Relaxed point defects in Zn5Al4S11 (P1)

Each is one defect in a periodic cell, named by the atoms that it adds and removes. Nearby atoms may have rearranged, and its site needn't be the most stable one. Unless it was free, the lattice is the bulk crystal's, which may come from another functional.

One Zn vacancy (Al16S44Zn19), relaxed in r2SCAN:
79
Lattice="-2.6835 -5.8163 -9.1145 2.6792 -9.0843 -27.3771 8.0484 -14.1836 -9.0766" pbc="T T T"
Al 8.011 -24.145 -38.948
S 6.678 -24.851 -37.308
S 3.981 -19.091 -36.509
Zn 2.298 -17.602 -35.833
S 6.705 -21.55 -35.675
Zn 5.419 -19.892 -34.687
Zn 8.16 -22.39 -34.069
S 6.558 -18.025 -34.003
S 9.36 -20.72 -33.061
Al 5.383 -16.4 -33.067
S 1.266 -14.888 -32.377
S 6.64 -23.296 -32.326
Al -0.04 -13.24 -31.584
Al 5.335 -21.568 -31.522
S 4.082 -17.43 -31.525
S 1.3 -11.584 -30.781
S 6.671 -19.928 -30.728
Zn 2.575 -15.865 -30.74
S 4.037 -14.117 -29.854
Al 5.327 -18.305 -29.836
Zn 8.003 -20.692 -28.968
Zn 2.618 -12.315 -29.043
S 6.682 -16.68 -28.926
S 4.006 -19.016 -28.196
Al 5.372 -15.009 -28.155
S 1.341 -13.313 -27.363
S 6.664 -21.708 -27.339
S 4.045 -15.77 -26.569
Zn 5.283 -19.918 -26.475
Zn -0.12 -11.57 -26.491
S 6.771 -18.314 -25.711
S 1.353 -9.972 -25.737
Zn 2.782 -14.096 -25.585
Zn 5.489 -16.59 -24.953
S 4.064 -12.338 -24.762
Al 7.962 -19.207 -24.077
Al 2.619 -10.737 -24.082
S 6.683 -14.901 -23.942
S 3.975 -17.461 -23.206
S 6.681 -20.088 -22.408
Al 2.689 -15.736 -22.393
S 1.336 -11.687 -22.442
S 3.992 -14.088 -21.59
Zn 5.331 -18.427 -21.51
Zn -0.035 -10.065 -21.55
S 6.717 -16.653 -20.729
Al 2.617 -12.462 -20.742
S 1.35 -8.291 -20.727
Zn 5.344 -14.869 -19.85
S 4.001 -10.864 -19.865
S 1.273 -13.159 -19.104
Al 2.727 -9.178 -19.064
Al 7.971 -17.575 -18.949
S 4.006 -15.82 -18.191
S 6.685 -18.387 -17.451
S 1.431 -10.013 -17.496
Zn 2.612 -14.036 -17.411
S 4.125 -12.495 -16.592
Zn 0.066 -8.395 -16.597
Zn 5.507 -16.752 -16.476
Zn 2.881 -10.742 -15.857
S 1.265 -6.656 -15.681
S 6.72 -14.962 -15.634
Al 5.315 -13.397 -14.953
S 4.045 -9.065 -14.815
S 1.521 -11.607 -13.953
S 4.049 -14.264 -13.264
Al 0.044 -10.036 -13.256
S 1.247 -8.29 -12.528
Zn 2.779 -12.647 -12.275
S 4.088 -10.809 -11.551
Al -0.062 -6.638 -11.635
Zn 2.659 -9.019 -10.795
S 1.272 -5.031 -10.752
S 6.648 -13.396 -10.707
S -1.445 -7.318 -10.008
Al 5.412 -11.697 -9.839
S 1.491 -5.892 -6.95
S 1.423 -4 -6.006
